Relaxed point defects in AsP3B4 (Pmn21)

Each is one defect in a periodic cell, named by the atoms that it adds and removes. Nearby atoms may have rearranged, and its site needn't be the most stable one. Unless it was free, the lattice is the bulk crystal's, which may come from another functional.

One P vacancy (As8B32P23, charge -3, atomic moments summing to 0.9 μB), loosely relaxed in r2SCAN:
63
Lattice="6.466 5.5992 -5.3642 6.466 -5.5992 -5.3642 -6.466 5.5992 -5.3642" pbc="T T T"
B 6.467 4.492 -14.069
P 4.849 3.722 -13.413
P 8.086 3.721 -13.413
As 3.358 6.542 -13.417
B 6.468 1.029 -11.418
B 1.664 3.71 -11.438
B 4.793 3.688 -11.432
B 8.141 3.687 -11.432
B 1.689 9.288 -11.43
B 3.213 0.92 -11.275
B 9.725 0.922 -11.272
B 3.241 6.492 -11.332
P 1.533 1.895 -10.722
P 4.845 1.872 -10.704
P 8.09 1.872 -10.702
P 3.234 4.626 -10.727
As 0.002 4.701 -10.714
As 6.467 4.677 -10.749
P 1.637 7.467 -10.727
As 0.002 10.257 -10.719
B -0.856 2.103 -8.9
B 0.878 2.103 -8.9
B 3.237 -1.014 -8.733
B 9.697 -1.014 -8.732
B 4.885 1.866 -8.726
B 8.044 1.866 -8.725
B 3.22 4.536 -8.744
B 6.468 4.641 -8.654
B -1.582 7.501 -8.739
B 1.585 7.501 -8.739
B 6.467 -0.923 -8.643
B 0.002 4.802 -8.626
As 3.103 0.942 -8.054
P -1.535 3.731 -8.056
P 1.544 3.736 -8.056
P 4.847 -1.876 -8.041
P 8.088 -1.876 -8.041
P 6.465 0.948 -8.038
P 4.847 3.688 -8.041
P 8.09 3.687 -8.041
As -3.238 6.498 -8.02
As 3.243 6.501 -8.018
P 0.002 6.632 -8.037
B 6.469 -4.607 -6.144
B 4.807 -1.89 -6.073
B 6.467 1.031 -6.067
B -1.669 3.694 -6.071
B 1.674 3.695 -6.07
B 4.781 3.69 -6.066
B 3.225 0.893 -5.969
B 0.001 1.01 -5.928
P 4.942 -3.705 -5.355
P 3.236 -0.974 -5.364
P -1.6 1.862 -5.365
P 1.603 1.862 -5.365
P 4.831 1.869 -5.364
P -3.23 4.637 -5.355
P 3.234 4.637 -5.353
As 0.002 4.668 -5.362
B 3.252 -1.068 -3.381
B -1.565 1.895 -3.381
B 1.569 1.894 -3.381
P 0.002 0.935 -2.723

One P vacancy (As8B32P23, charge -2, atomic moments summing to 0.5 μB), loosely relaxed in r2SCAN:
63
Lattice="6.466 5.5992 -5.3642 6.466 -5.5992 -5.3642 -6.466 5.5992 -5.3642" pbc="T T T"
B 6.468 4.476 -14.082
P 4.854 3.716 -13.416
P 8.083 3.716 -13.417
As 3.395 6.544 -13.406
B 6.468 1.021 -11.422
B 1.662 3.712 -11.43
B 4.796 3.693 -11.436
B 8.141 3.693 -11.436
B 1.687 9.294 -11.438
B 3.211 0.922 -11.289
B 9.725 0.922 -11.288
B 3.25 6.498 -11.333
As 6.469 4.689 -10.759
P 1.544 1.888 -10.717
P 4.844 1.876 -10.712
P 8.092 1.876 -10.712
P 3.237 4.628 -10.728
As 0.002 4.705 -10.717
P 1.638 7.471 -10.734
As 0.002 10.252 -10.725
B -0.911 2.027 -8.821
B 0.92 2.029 -8.821
B 3.225 -1.001 -8.736
B 9.71 -1.003 -8.735
B 4.869 1.875 -8.733
B 8.065 1.874 -8.734
B 3.218 4.538 -8.749
B 6.469 4.657 -8.662
B -1.583 7.493 -8.744
B 1.586 7.493 -8.745
B 6.467 -0.923 -8.644
B 0.002 4.787 -8.629
P 4.844 -1.868 -8.039
P 8.091 -1.868 -8.038
As 3.073 0.946 -8.042
P 6.468 0.944 -8.043
P -1.539 3.729 -8.049
P 1.544 3.731 -8.049
P 4.844 3.699 -8.047
P 8.093 3.697 -8.047
As -3.24 6.5 -8.026
As 3.244 6.502 -8.026
P 0.002 6.617 -8.043
B 6.469 -4.611 -6.133
B 4.808 -1.889 -6.066
B 6.467 1.029 -6.071
B -1.668 3.702 -6.067
B 1.671 3.702 -6.066
B 4.783 3.696 -6.073
B 3.219 0.899 -5.969
B 0.002 1.028 -5.96
P 4.927 -3.712 -5.352
P 3.234 -0.971 -5.364
P -1.6 1.87 -5.365
P 1.603 1.87 -5.364
P 4.832 1.872 -5.37
P -3.231 4.643 -5.356
P 3.235 4.643 -5.355
As 0.001 4.67 -5.357
B 3.253 -1.063 -3.385
B -1.567 1.899 -3.38
B 1.571 1.899 -3.379
P 0.002 0.943 -2.714

One P vacancy (As8B32P23, charge -4, atomic moments summing to 0.5 μB), loosely relaxed in r2SCAN:
63
Lattice="6.466 5.5992 -5.3642 6.466 -5.5992 -5.3642 -6.466 5.5992 -5.3642" pbc="T T T"
B 6.468 4.462 -14.056
P 4.855 3.721 -13.414
P 8.081 3.721 -13.414
As 3.346 6.541 -13.414
B 6.468 1.04 -11.416
B 1.67 3.712 -11.446
B 4.794 3.68 -11.433
B 8.142 3.68 -11.433
B 1.686 9.289 -11.429
B 3.21 0.915 -11.273
B 9.727 0.916 -11.271
B 3.235 6.493 -11.323
P 1.526 1.906 -10.728
P 4.845 1.869 -10.701
P 8.091 1.869 -10.701
P 3.237 4.624 -10.73
As 0.001 4.7 -10.712
As 6.468 4.668 -10.75
P 1.633 7.475 -10.718
As 0.002 10.251 -10.696
B -0.83 2.168 -8.95
B 0.841 2.168 -8.95
B 3.239 -1.017 -8.727
B 9.697 -1.017 -8.726
B 4.895 1.858 -8.723
B 8.038 1.858 -8.723
B 3.224 4.518 -8.744
B -1.59 7.511 -8.733
B 1.593 7.511 -8.733
B 6.468 -0.935 -8.643
B 6.469 4.63 -8.649
B 0.002 4.824 -8.617
As 3.12 0.941 -8.051
P -1.534 3.739 -8.061
P 1.54 3.741 -8.061
P 4.846 -1.882 -8.045
P 8.09 -1.882 -8.045
P 6.467 0.943 -8.038
P 4.848 3.676 -8.038
P 8.089 3.675 -8.039
As -3.242 6.483 -8.025
As 3.247 6.484 -8.025
P 0.002 6.66 -8.032
B 6.468 -4.597 -6.142
B 4.8 -1.887 -6.082
B 6.467 1.036 -6.064
B -1.671 3.69 -6.073
B 1.675 3.691 -6.072
B 4.784 3.691 -6.064
B 3.234 0.894 -5.959
B 0.002 1 -5.916
P 4.946 -3.694 -5.362
P 3.233 -0.975 -5.367
P -1.598 1.86 -5.364
P 1.601 1.86 -5.364
P 4.836 1.876 -5.354
P -3.231 4.633 -5.353
P 3.236 4.633 -5.352
As 0.002 4.663 -5.365
B 3.247 -1.084 -3.381
B -1.559 1.888 -3.379
B 1.563 1.888 -3.379
P 0.002 0.929 -2.719

One As vacancy (As7B32P24, charge -2, atomic moments summing to 0.5 μB), relaxed in r2SCAN:
63
Lattice="6.466 5.5992 -5.3642 6.466 -5.5992 -5.3642 -6.466 5.5992 -5.3642" pbc="T T T"
B 6.468 4.689 -14.007
P 4.845 3.726 -13.407
P 8.091 3.726 -13.407
As 3.24 6.526 -13.408
B 1.781 3.628 -11.487
B 6.469 1.034 -11.435
B 4.779 3.716 -11.426
B 8.155 3.717 -11.426
B 1.689 9.291 -11.426
B 3.227 0.905 -11.324
B 9.709 0.904 -11.324
B 3.23 6.507 -11.323
P 1.612 1.903 -10.741
P 4.841 1.888 -10.73
P 8.097 1.888 -10.729
P 3.193 4.635 -10.738
As 6.467 4.675 -10.731
P 1.601 7.454 -10.737
As 0.002 10.265 -10.728
B 3.248 -1.017 -8.757
B 9.688 -1.017 -8.757
B -1.555 1.904 -8.762
B 1.559 1.903 -8.762
B 4.909 1.894 -8.752
B 8.028 1.893 -8.752
B 3.229 4.585 -8.76
B -1.559 7.5 -8.756
B 1.563 7.499 -8.756
B 6.468 -0.91 -8.64
B 6.468 4.684 -8.645
B 0.003 4.695 -8.532
P 0.002 0.967 -8.059
P -1.593 3.734 -8.07
P 1.598 3.734 -8.07
P 0.003 6.552 -8.07
P 4.861 -1.877 -8.017
P 8.073 -1.877 -8.017
As 3.231 0.927 -8.044
P 6.468 0.959 -8.025
P 4.846 3.718 -8.043
P 8.09 3.718 -8.043
As -3.232 6.526 -8.045
As 3.237 6.526 -8.045
B 6.468 -4.587 -6.067
B 4.679 -1.976 -6.129
B 0.002 1.018 -6.075
B 6.469 1.169 -6.129
B -1.669 3.695 -6.07
B 1.673 3.694 -6.071
B 4.781 3.691 -6.061
B 3.24 0.908 -5.959
P 4.857 -3.697 -5.377
P 3.275 -0.964 -5.374
P -1.614 1.874 -5.367
P 1.618 1.874 -5.367
P 4.87 1.854 -5.373
P -3.226 4.635 -5.368
P 3.229 4.634 -5.368
As 0.002 4.678 -5.361
B 3.242 -1.014 -3.397
B -1.552 1.901 -3.389
B 1.556 1.901 -3.389
P 0.002 0.958 -2.684

One B vacancy (As8B31P24, charge -3), loosely relaxed in r2SCAN:
63
Lattice="6.466 5.5992 -5.3642 6.466 -5.5992 -5.3642 -6.466 5.5992 -5.3642" pbc="T T T"
B 6.467 4.702 -14.004
P 4.838 3.739 -13.418
P 8.097 3.739 -13.416
B 6.466 1.045 -11.461
B 1.654 3.711 -11.446
B 4.783 3.711 -11.437
B 8.15 3.71 -11.435
B 1.674 9.303 -11.433
B 3.235 0.914 -11.335
B 9.698 0.914 -11.334
B 3.226 6.509 -11.326
P 1.624 1.89 -10.727
P 4.852 1.884 -10.733
P 8.082 1.883 -10.733
P 3.219 4.636 -10.729
As 6.466 4.675 -10.728
P 1.605 7.475 -10.729
As 0 10.275 -10.724
As 0.001 4.675 -10.592
B 3.255 -1.012 -8.754
B 9.678 -1.011 -8.753
B 4.91 1.905 -8.752
B 8.023 1.905 -8.751
B 6.467 -0.915 -8.668
B -1.582 1.902 -8.737
B 1.585 1.903 -8.737
B 3.245 4.566 -8.741
B -1.54 7.526 -8.74
B 1.54 7.526 -8.739
B 6.467 4.679 -8.641
P 0.002 0.982 -8.057
P 4.86 3.733 -8.052
P 8.074 3.732 -8.051
As -3.219 6.522 -8.056
As 3.22 6.524 -8.054
P 0 6.567 -8.057
P 4.86 -1.883 -8.045
P 8.073 -1.883 -8.045
As 3.243 0.915 -8.048
As 9.691 0.917 -8.048
P 6.466 0.956 -8.05
P -1.63 3.726 -8.049
P 1.632 3.726 -8.049
B 6.467 -4.58 -6.064
B 4.814 -1.889 -6.082
B 0.002 1.021 -6.071
B 6.466 0.995 -6.087
B -1.696 3.688 -6.089
B 1.699 3.687 -6.089
B 4.793 3.704 -6.071
B 3.242 0.908 -5.962
P 4.845 -3.71 -5.362
P 3.249 -0.964 -5.365
P -1.622 1.88 -5.363
P 1.626 1.88 -5.363
P 4.861 1.877 -5.365
P -3.226 4.638 -5.367
P 3.228 4.639 -5.366
As 0.002 4.676 -5.377
B 3.223 -1.035 -3.377
B -1.556 1.89 -3.381
B 1.559 1.891 -3.382
P 0.002 0.953 -2.683

One B vacancy (As8B31P24, charge -1, atomic moments summing to 1.2 μB), relaxed in r2SCAN:
63
Lattice="6.466 5.5992 -5.3642 6.466 -5.5992 -5.3642 -6.466 5.5992 -5.3642" pbc="T T T"
B 6.472 4.685 -14.012
P 4.854 3.719 -13.41
P 8.083 3.72 -13.416
As 3.249 6.526 -13.407
B 1.677 3.689 -11.462
B 3.214 0.925 -11.351
B 6.463 1.016 -11.436
B 4.791 3.699 -11.433
B 8.142 3.702 -11.436
B 1.674 9.303 -11.431
B 9.705 0.916 -11.33
B 3.235 6.508 -11.331
P 1.615 1.891 -10.717
P 4.836 1.872 -10.732
P 8.085 1.878 -10.732
P 3.226 4.632 -10.737
As 0.012 4.663 -10.731
As 6.466 4.667 -10.726
P 1.618 7.475 -10.735
As 0.004 10.284 -10.729
B 3.221 -0.995 -8.753
B 9.706 -1.011 -8.757
B -1.516 1.901 -8.754
B 4.882 1.896 -8.753
B 8.021 1.901 -8.754
B 3.228 4.565 -8.757
B -1.556 7.491 -8.757
B 1.563 7.488 -8.753
B 6.462 -0.914 -8.655
B 0.015 4.668 -8.653
B 6.465 4.688 -8.653
P 8.083 -1.866 -8.057
P -1.61 3.723 -8.052
P 4.853 3.721 -8.051
P 0.004 6.554 -8.05
P 4.84 -1.863 -8.044
P 0.018 0.941 -8
As 3.152 0.968 -8.029
P 6.451 0.951 -8.045
P 1.626 3.732 -8.008
P 8.081 3.726 -8.047
As 3.232 6.521 -8.045
B 6.488 -4.574 -6.092
B 4.794 -1.896 -6.067
B -0.012 1.004 -6.056
B 6.464 1.008 -6.07
B -1.679 3.705 -6.07
B 1.677 3.719 -6.059
B 4.798 3.702 -6.07
B 3.243 0.907 -5.964
P 4.866 -3.726 -5.37
P 3.236 -0.956 -5.371
P -1.621 1.879 -5.362
P 1.62 1.877 -5.352
P 4.847 1.873 -5.37
P 3.241 4.644 -5.367
P -3.237 4.655 -5.368
As -0.003 4.676 -5.365
B 3.236 -1.016 -3.394
B -1.565 1.902 -3.39
B 1.561 1.901 -3.388
As 3.236 0.925 -2.686
P -0.003 0.963 -2.693

One B vacancy (As8B31P24, charge -2, atomic moments summing to 0.6 μB), loosely relaxed in r2SCAN:
63
Lattice="6.466 5.5992 -5.3642 6.466 -5.5992 -5.3642 -6.466 5.5992 -5.3642" pbc="T T T"
B 6.467 4.691 -14.009
P 4.838 3.74 -13.415
P 8.097 3.741 -13.415
B 6.467 1.053 -11.453
B 1.652 3.711 -11.448
B 4.781 3.713 -11.433
B 8.153 3.713 -11.433
B 1.677 9.302 -11.433
B 3.237 0.916 -11.336
B 9.697 0.916 -11.335
B 3.224 6.512 -11.327
P 1.622 1.888 -10.733
P 4.85 1.888 -10.731
P 8.084 1.888 -10.73
P 3.213 4.642 -10.733
As 6.467 4.675 -10.73
P 1.605 7.478 -10.727
As 0 4.682 -10.616
B 3.253 -1.006 -8.754
B 9.68 -1.007 -8.754
B 4.907 1.91 -8.753
B 8.026 1.91 -8.752
B 3.203 4.586 -8.751
B 6.467 -0.913 -8.662
B -1.575 1.884 -8.748
B 1.574 1.886 -8.748
B -1.539 7.53 -8.741
B 1.541 7.532 -8.741
B 6.466 4.691 -8.649
P 0.001 0.957 -8.056
As -3.212 6.531 -8.054
As 3.214 6.532 -8.053
P 4.86 -1.881 -8.049
P 8.074 -1.881 -8.05
As 3.25 0.917 -8.045
As 9.684 0.916 -8.045
P 6.467 0.962 -8.049
P -1.615 3.677 -8.027
P 1.618 3.678 -8.026
P 4.844 3.728 -8.045
P 8.091 3.728 -8.045
P 0.003 6.582 -8.046
B 6.467 -4.582 -6.068
B 4.815 -1.89 -6.084
B 0.001 1.013 -6.074
B 6.467 0.999 -6.088
B -1.685 3.683 -6.076
B 1.686 3.683 -6.075
B 4.79 3.703 -6.068
B 3.244 0.913 -5.963
P 4.846 -3.712 -5.369
P 3.255 -0.958 -5.369
P -1.619 1.873 -5.362
P 1.622 1.873 -5.362
P 4.862 1.879 -5.364
P -3.225 4.643 -5.369
P 3.227 4.643 -5.368
As 0.001 4.683 -5.374
As 6.467 4.676 -5.364
B 3.265 -1.015 -3.387
B -1.559 1.891 -3.383
B 1.561 1.891 -3.383
P 0.002 0.957 -2.684

One interstitial P atom (As8B32P25, charge +1), loosely relaxed in r2SCAN:
65
Lattice="6.466 5.5992 -5.3642 6.466 -5.5992 -5.3642 -6.466 5.5992 -5.3642" pbc="T T T"
B 6.497 4.677 -14.016
P 4.865 3.73 -13.411
P 8.101 3.699 -13.403
As 3.236 6.521 -13.39
B 6.612 0.984 -11.46
B 1.598 3.825 -11.468
B 4.825 3.674 -11.437
B 8.157 3.688 -11.427
B 1.707 9.295 -11.434
B 3.52 0.77 -11.263
B 9.683 0.908 -11.338
B 3.247 6.488 -11.324
P 5.087 1.845 -10.754
P 8.141 1.867 -10.726
P 0.953 2.191 -10.674
P 3.236 4.607 -10.718
As 6.486 4.65 -10.724
P 1.638 7.477 -10.723
As 0.028 10.257 -10.721
P 2.864 1.927 -9.882
B 3.29 -1.145 -8.757
B 5.054 1.88 -8.758
B 1.128 2.154 -8.827
B 1.573 7.492 -8.756
B 9.713 -1.009 -8.744
B -1.589 1.879 -8.742
B 8.074 1.892 -8.748
B 3.233 4.568 -8.749
B -1.558 7.519 -8.736
B 6.488 -0.919 -8.648
B 6.48 4.657 -8.649
B -0.031 4.751 -8.641
P 8.086 -1.869 -8.059
P 0.013 6.592 -8.053
P 4.904 -1.936 -8.036
As 3.439 0.744 -8.043
P -0.052 0.925 -8.011
P 6.555 0.951 -8.035
P -1.61 3.717 -8.049
P 4.865 3.704 -8.04
P 8.1 3.713 -8.044
P 1.569 3.82 -8.005
As -3.217 6.539 -7.977
As 3.243 6.521 -8.043
B 6.322 -4.659 -6.131
B 4.792 -1.902 -6.056
B 6.467 1.084 -6.071
B -1.617 3.635 -6.073
B 4.798 3.712 -6.06
B 0.016 0.985 -6.048
B 1.689 3.698 -6.042
B 3.243 0.923 -5.949
P 4.774 -3.744 -5.359
P 3.235 -0.962 -5.358
As 6.418 -0.813 -5.356
P -1.592 1.834 -5.36
P 1.63 1.87 -5.36
P 4.85 1.913 -5.356
P -3.153 4.536 -5.354
P 3.245 4.649 -5.36
As 0.028 4.658 -5.357
B 3.241 -1.005 -3.366
B -1.537 1.858 -3.396
B 1.569 1.887 -3.348
P -0.005 0.921 -2.708

One interstitial P atom (As8B32P25, charge +3), loosely relaxed in r2SCAN:
65
Lattice="6.466 5.5992 -5.3642 6.466 -5.5992 -5.3642 -6.466 5.5992 -5.3642" pbc="T T T"
B 6.465 4.622 -14.06
P 4.843 3.71 -13.44
P 8.088 3.709 -13.44
B 6.465 1.083 -11.492
B 4.781 3.707 -11.473
B 8.15 3.707 -11.474
B 1.675 9.292 -11.465
B 3.238 0.918 -11.358
B 9.693 0.918 -11.359
B 1.669 3.693 -11.448
B 3.182 6.488 -11.378
P 1.615 1.865 -10.767
P 4.837 1.895 -10.751
P 8.093 1.895 -10.752
P 3.231 4.633 -10.765
P 1.606 7.476 -10.755
As 6.466 4.616 -10.726
B 3.232 -1.018 -8.769
B 9.698 -1.017 -8.769
B -1.585 1.879 -8.789
B 1.583 1.878 -8.789
B 4.91 1.901 -8.777
B 8.019 1.901 -8.778
B 3.288 4.611 -8.803
B -1.567 7.496 -8.781
B 1.566 7.495 -8.782
B -0.001 4.713 -8.68
B 6.465 4.675 -8.664
B 6.465 -0.912 -8.605
P 4.844 -1.877 -8.059
P 8.086 -1.876 -8.06
P -0.002 0.891 -8.14
As 3.252 0.923 -8.075
As 9.678 0.923 -8.076
P 6.465 0.975 -8.065
P -1.674 3.747 -8.141
P 1.674 3.748 -8.145
P 4.858 3.721 -8.073
P 8.073 3.721 -8.074
As 3.227 6.527 -8.07
P -0.001 6.578 -8.088
P 0.008 2.85 -6.694
B 6.465 -4.6 -6.091
B 4.794 -1.907 -6.083
B -0.004 0.967 -6.088
B 6.465 1.017 -6.088
B -1.723 3.693 -6.105
B 1.722 3.693 -6.104
B 4.788 3.693 -6.1
B 3.282 0.888 -6.013
P 4.849 -3.735 -5.403
P 3.234 -0.967 -5.4
As 6.465 -0.928 -5.399
P 4.859 1.877 -5.39
P -3.272 4.662 -5.369
P 3.271 4.663 -5.37
As 6.465 4.657 -5.392
P -1.719 1.819 -5.325
P 1.718 1.817 -5.323
As -0.004 4.816 -5.293
B 3.178 -0.989 -3.437
B -1.555 1.896 -3.37
B 1.553 1.897 -3.368
P -0.001 0.942 -2.702
As 3.237 0.928 -2.705

One interstitial P atom (As8B32P25, charge -1), loosely relaxed in r2SCAN:
65
Lattice="6.466 5.5992 -5.3642 6.466 -5.5992 -5.3642 -6.466 5.5992 -5.3642" pbc="T T T"
B 6.401 4.562 -14.017
P 4.81 3.653 -13.377
P 8.056 3.692 -13.428
B 6.445 1.015 -11.452
B 8.112 3.69 -11.458
B 3.217 0.888 -11.363
B 1.643 3.69 -11.405
B 4.768 3.684 -11.414
B 1.673 9.289 -11.448
B 9.694 0.937 -11.318
B 3.214 6.514 -11.315
P 1.577 1.819 -10.816
P 4.822 1.867 -10.736
P 8.061 1.879 -10.743
P 3.218 4.636 -10.703
As 6.457 4.664 -10.731
P 1.597 7.47 -10.736
As 0.004 10.241 -10.729
B 1.374 1.654 -8.938
B 3.205 -1.038 -8.771
B -1.629 1.868 -8.771
B 4.87 1.914 -8.764
B 7.98 1.893 -8.763
B -0.251 4.729 -8.79
B -1.606 7.465 -8.762
B 1.532 7.474 -8.76
B 9.725 -0.997 -8.651
B 6.445 -0.893 -8.657
B 3.415 4.718 -8.747
B 6.51 4.678 -8.662
P 4.841 -1.863 -8.08
P -0.102 0.799 -8.088
As 3.154 0.952 -8.077
P 6.423 0.971 -8.075
P 0.615 3.225 -8.117
P -1.77 3.72 -8.088
P 8.051 3.711 -8.065
P 4.942 3.756 -8.055
P -0.031 6.528 -8.067
P 8.069 -1.872 -8.033
As 9.649 0.933 -8.018
As 3.247 6.595 -8.042
P 2.49 3.613 -7.562
B 6.42 -4.613 -6.11
B 4.76 -1.894 -6.112
B -0.008 1.018 -6.109
B 6.44 1.028 -6.105
B -1.689 3.713 -6.111
B 4.799 3.707 -6.063
B 3.197 0.912 -5.987
B 1.806 3.784 -5.82
P 4.829 -3.707 -5.384
P 3.192 -0.966 -5.4
As 6.408 -0.906 -5.432
P -1.625 1.889 -5.396
P 4.821 1.874 -5.389
P -3.246 4.626 -5.374
As 0.005 4.684 -5.383
P 1.611 1.89 -5.329
P 3.321 4.707 -5.213
B 3.126 -1.045 -3.429
B -1.544 1.939 -3.416
B 1.54 1.887 -3.363
P -0.024 0.949 -2.709
As 3.205 0.883 -2.707

One interstitial P atom (As8B32P25, charge -3), loosely relaxed in r2SCAN:
65
Lattice="6.466 5.5992 -5.3642 6.466 -5.5992 -5.3642 -6.466 5.5992 -5.3642" pbc="T T T"
B 6.457 4.885 -13.842
P 4.866 3.776 -13.418
P 8.062 3.762 -13.386
As 3.258 6.556 -13.392
B 1.99 9.042 -11.594
B 6.47 1.018 -11.459
B 4.819 3.689 -11.419
B 8.129 3.685 -11.404
B 1.713 3.816 -11.433
B 3.203 0.948 -11.312
B 9.727 0.929 -11.306
B 3.376 6.466 -11.316
P 1.784 7.349 -10.752
P 4.869 1.867 -10.738
P 8.072 1.86 -10.734
P 1.638 2.033 -10.718
As -0.003 4.712 -10.714
P 3.291 4.651 -10.736
As 6.477 4.707 -10.672
P 0.517 -0.17 -10.226
B 4.905 1.906 -8.761
B 8.028 1.892 -8.764
B 3.235 4.612 -8.77
B -1.575 7.541 -8.782
B 1.577 7.53 -8.776
B 3.21 -0.991 -8.748
B 9.714 -0.986 -8.746
B -1.563 1.973 -8.705
B 1.549 1.982 -8.715
B 6.463 -0.871 -8.649
B 0 4.715 -8.627
B 6.476 4.681 -8.551
As 3.198 0.963 -8.05
P 4.799 3.722 -8.071
P 8.153 3.703 -8.08
P 0 6.597 -8.092
P 4.842 -1.832 -8.031
P 8.087 -1.819 -8.035
P 6.464 0.991 -8.038
P -1.631 3.785 -8.02
P 1.633 3.793 -8.017
As -3.241 6.565 -8.026
As 3.248 6.556 -8.023
P -0.011 1.107 -7.893
B 4.565 3.547 -6.178
B 4.766 -1.832 -6.055
B 6.466 1.039 -6.064
B 6.447 -4.352 -6.012
B 3.114 0.878 -5.966
B -1.696 3.75 -6.041
B 1.699 3.751 -6.035
B 0.006 1.116 -5.945
As 6.483 3.528 -5.598
P 3.195 -0.946 -5.374
P 4.693 1.789 -5.388
P -3.275 4.655 -5.359
As -0.001 4.685 -5.374
P 3.26 4.656 -5.351
P 4.82 -3.627 -5.327
P -1.603 1.932 -5.316
P 1.62 1.926 -5.314
B 3.243 -0.981 -3.409
B -1.549 1.934 -3.338
B 1.556 1.937 -3.337
P 0.002 0.989 -2.616

One interstitial P atom (As8B32P25, charge +2, atomic moments summing to 0.5 μB), loosely relaxed in r2SCAN:
65
Lattice="6.466 5.5992 -5.3642 6.466 -5.5992 -5.3642 -6.466 5.5992 -5.3642" pbc="T T T"
B 6.465 4.647 -14.057
P 4.847 3.713 -13.443
P 8.083 3.712 -13.443
B 6.465 1.113 -11.494
B 1.668 3.688 -11.455
B 4.769 3.7 -11.477
B 8.162 3.7 -11.477
B 1.668 9.288 -11.468
B 3.236 0.913 -11.363
B 9.695 0.913 -11.363
B 3.159 6.481 -11.373
P 1.613 1.864 -10.763
P 4.823 1.9 -10.755
P 8.108 1.9 -10.756
P 3.227 4.629 -10.771
P 1.594 7.475 -10.756
As 6.466 4.598 -10.74
B 3.228 -1.015 -8.771
B 9.702 -1.014 -8.771
B -1.575 1.888 -8.785
B 1.573 1.887 -8.784
B 4.908 1.903 -8.78
B 8.022 1.903 -8.781
B 3.276 4.601 -8.812
B -1.564 7.498 -8.784
B 1.562 7.498 -8.784
B -0.001 4.709 -8.677
B 6.465 4.671 -8.672
B 6.465 -0.904 -8.612
P 4.842 -1.879 -8.069
P 8.089 -1.879 -8.069
P -0.001 0.915 -8.116
As 3.248 0.926 -8.076
As 9.683 0.926 -8.076
P 6.465 0.979 -8.065
P -1.669 3.748 -8.135
P 1.666 3.747 -8.133
P 4.856 3.723 -8.08
P 8.075 3.723 -8.08
As 3.226 6.521 -8.075
P -0.001 6.58 -8.09
P -0.003 2.891 -6.475
B 6.465 -4.601 -6.097
B 4.795 -1.911 -6.091
B 0 0.941 -6.082
B 6.465 1.021 -6.092
B -1.765 3.691 -6.131
B 1.764 3.69 -6.129
B 4.796 3.688 -6.104
B 3.306 0.882 -6.008
P 4.852 -3.736 -5.4
P 3.237 -0.97 -5.408
As 6.465 -0.926 -5.398
P 4.871 1.876 -5.391
P -3.279 4.658 -5.371
P 3.278 4.658 -5.372
As 6.466 4.655 -5.392
P -1.73 1.783 -5.333
P 1.73 1.784 -5.334
As 0.001 4.861 -5.29
B 3.187 -0.998 -3.449
B -1.561 1.894 -3.384
B 1.56 1.894 -3.384
P -0.001 0.944 -2.713
As 3.238 0.923 -2.71

One interstitial As atom (As9B32P24, charge +1), loosely relaxed in r2SCAN:
65
Lattice="6.466 5.5992 -5.3642 6.466 -5.5992 -5.3642 -6.466 5.5992 -5.3642" pbc="T T T"
B 6.47 4.685 -14.015
P 8.003 3.591 -13.366
P 4.829 3.755 -13.404
As 3.226 6.534 -13.403
B 1.607 3.881 -11.466
B 1.59 9.145 -11.475
B 6.425 1.024 -11.431
B 8.124 3.659 -11.406
B 4.802 3.776 -11.432
B 9.679 0.91 -11.331
B 3.201 1.269 -11.307
B 3.225 6.507 -11.326
P 1.521 2.142 -10.767
P 8.067 1.847 -10.719
P 4.878 1.996 -10.717
P 3.223 4.675 -10.727
As 6.492 4.679 -10.72
P 1.523 7.367 -10.724
As 0.002 10.283 -10.723
As 2.507 0.067 -9.85
B 3.236 -1.662 -8.827
B 9.687 -0.986 -8.755
B -1.568 1.879 -8.758
B 4.973 2.017 -8.757
B 3.225 4.615 -8.751
B 6.436 -0.888 -8.661
B 8.018 1.876 -8.749
B 1.49 2.08 -8.744
B 1.486 7.403 -8.742
B -1.596 7.527 -8.73
B -0.06 4.72 -8.647
B 6.493 4.71 -8.638
P 8.063 -1.82 -8.062
P 0.014 0.973 -8.05
P -1.614 3.693 -8.076
P 8.066 3.69 -8.06
P 4.911 -1.94 -8.005
P 6.444 0.971 -8.047
As 3.271 1.244 -7.996
P 1.57 3.84 -8.022
P 4.867 3.799 -8.039
As -3.261 6.546 -7.994
P -0.08 6.543 -8.034
As 3.223 6.525 -8.042
B 6.461 -4.541 -6.07
B 0.052 0.974 -6.077
B 6.369 0.998 -6.077
B -1.533 3.576 -6.137
B 1.661 3.745 -6.051
B 4.771 3.73 -6.069
B 4.77 -1.915 -6.044
B 3.205 0.928 -5.933
P 4.821 -3.737 -5.361
P 3.208 -0.963 -5.367
As 6.389 -0.88 -5.358
P -1.55 1.778 -5.365
P 1.602 1.909 -5.351
P 4.816 1.913 -5.351
As -0.024 4.692 -5.355
P 3.226 4.661 -5.364
P -3.16 3.809 -5.306
B 3.217 -1.017 -3.351
B -1.524 1.844 -3.376
B 1.549 1.932 -3.372
P 0.03 0.955 -2.674
